Relaxed surfaces of BFeO3 (R-3c)

Miller indices refer to the conventional cell with roughly a = 4.6 Å, c = 14.5 Å. A slab's termination, or an adsorbate's site, needn't be the most stable one. Unless it was free, the lattice is the bulk crystal's, which may come from another functional.

A (10-14) slab (8 B, 8 Fe and 24 O atoms), relaxed in r2SCAN+U:
40
Lattice="4.6333 0 0 0 7.2179 0 0 0 23.8213" pbc="T T F"
O 0.788 2.774 7.113
O 3.845 6.383 7.112
O 1.342 0.075 7.749
B 4.582 0.063 7.794
B 0.05 3.672 7.795
O 3.29 3.684 7.75
Fe 2.231 1.914 7.974
Fe 2.402 5.523 7.974
O 3.932 0.994 8.63
O 0.701 4.602 8.631
O 1.617 2.178 9.816
O 3.016 5.787 9.815
Fe 4.597 1.242 10.527
Fe 0.036 4.851 10.526
B 2.321 3.073 10.598
O 3.694 3.068 10.551
O 0.939 6.678 10.551
B 2.312 6.682 10.598
O 2.993 0.354 11.386
O 1.64 3.963 11.385
O 0.677 1.55 12.436
O 3.956 5.159 12.436
B 4.629 2.44 13.223
B 0.005 6.049 13.223
Fe 2.28 0.663 13.295
O 3.256 2.445 13.27
Fe 2.353 4.272 13.294
O 1.378 6.053 13.27
O 0.7 3.335 14.006
O 3.934 6.944 14.006
O 1.615 0.911 15.19
O 3.018 4.519 15.191
Fe 0.086 3.599 15.847
Fe 4.548 7.208 15.848
B 2.266 1.841 16.026
B 2.367 5.45 16.028
O 3.66 1.829 16.071
O 0.974 5.439 16.072
O 1.528 2.739 16.709
O 3.105 6.348 16.71

A (01-12) slab (6 B, 6 Fe and 18 O atoms), relaxed in r2SCAN+U:
30
Lattice="4.6333 0 0 0 5.5345 0 0 0 24.6781" pbc="T T F"
O 3.47 3.743 7.263
B 0.114 3.728 7.652
O 0.924 4.872 7.855
O 0.757 2.543 8.049
Fe 2.334 3.614 8.749
Fe 0.1 0.841 8.852
O 3.03 1.717 9.426
O 3.843 4.662 9.69
O 0.986 1.24 10.546
B 2.369 1.221 10.537
O 1.348 4.021 10.587
B 4.606 4.035 10.636
O 3.022 0.702 11.628
O 3.935 3.401 11.666
Fe 0 1.656 12.339
Fe 2.317 4.423 12.339
O 0.698 5.444 13.012
O 1.612 2.609 13.05
B 0.027 4.811 14.042
B 2.264 2.091 14.141
O 3.647 2.071 14.132
O 3.285 4.825 14.091
O 0.79 4.184 14.988
O 1.604 1.594 15.252
Fe 4.533 2.471 15.826
Fe 2.3 5.232 15.929
O 3.876 0.768 16.629
O 3.709 3.973 16.823
B 4.519 5.118 17.026
O 1.163 5.103 17.415

A (10-10) slab (16 B, 16 Fe and 48 O atoms), relaxed in r2SCAN+U:
80
Lattice="4.6333 0 0 0 14.5352 0 0 0 23.7925" pbc="T T F"
O 3.762 3.085 7.043
O 0.871 10.353 7.043
O 1.2 1.796 7.118
O 3.433 9.064 7.118
O 1.648 5.555 7.285
O 2.986 12.823 7.285
B 4.548 1.977 7.433
B 0.085 9.245 7.433
Fe 4.624 4.727 7.514
Fe 0.01 11.995 7.514
O 3.876 1.17 8.354
B 2.266 5.952 8.427
O 3.651 6.118 8.416
O 0.757 8.438 8.354
B 2.368 13.22 8.427
O 0.982 13.386 8.416
Fe 2.319 2.381 8.515
Fe 2.314 9.648 8.515
O 0.791 3.66 8.919
O 3.842 10.928 8.919
O 1.613 6.093 9.65
O 3.021 13.361 9.65
Fe 4.63 0.034 9.826
Fe 0.003 7.301 9.826
O 3.271 3.689 9.866
O 1.362 10.957 9.866
O 1.606 1.217 10.049
B 4.63 3.636 10.034
O 3.028 8.485 10.049
B 0.003 10.903 10.034
B 2.299 1.203 11.245
O 3.679 1.206 11.228
O 0.651 3.638 11.225
Fe 2.289 4.894 11.174
O 0.954 8.473 11.228
B 2.334 8.47 11.245
O 3.982 10.906 11.225
Fe 2.344 12.162 11.174
O 3.943 6.078 11.34
O 0.69 13.345 11.34
O 1.627 1.19 12.452
B 4.616 6.065 12.548
O 3.007 8.458 12.452
B 0.017 13.333 12.548
Fe 4.605 2.374 12.618
O 2.968 3.629 12.567
O 1.362 6.062 12.565
Fe 0.028 9.641 12.618
O 1.665 10.897 12.567
O 3.271 13.329 12.565
O 3.922 6.051 13.744
O 0.711 13.318 13.744
B 2.314 3.632 13.759
B 2.32 10.9 13.759
O 0.954 3.578 13.927
O 3.679 10.846 13.927
Fe 2.313 7.234 13.967
Fe 2.32 14.501 13.967
O 3.929 1.174 14.143
O 0.704 8.442 14.143
O 3.108 3.607 14.873
O 1.525 10.875 14.874
Fe 0.003 4.887 15.277
Fe 4.63 12.155 15.277
O 1.334 1.149 15.376
B 4.582 1.315 15.366
O 1.559 6.098 15.438
O 3.299 8.417 15.376
B 0.051 8.583 15.366
O 3.074 13.366 15.439
Fe 2.307 2.54 16.278
Fe 2.326 9.808 16.278
B 2.231 5.29 16.359
B 2.402 12.558 16.359
O 3.964 1.713 16.507
O 0.669 8.98 16.507
O 1.446 4.182 16.749
O 3.517 5.471 16.674
O 3.188 11.45 16.749
O 1.116 12.739 16.674
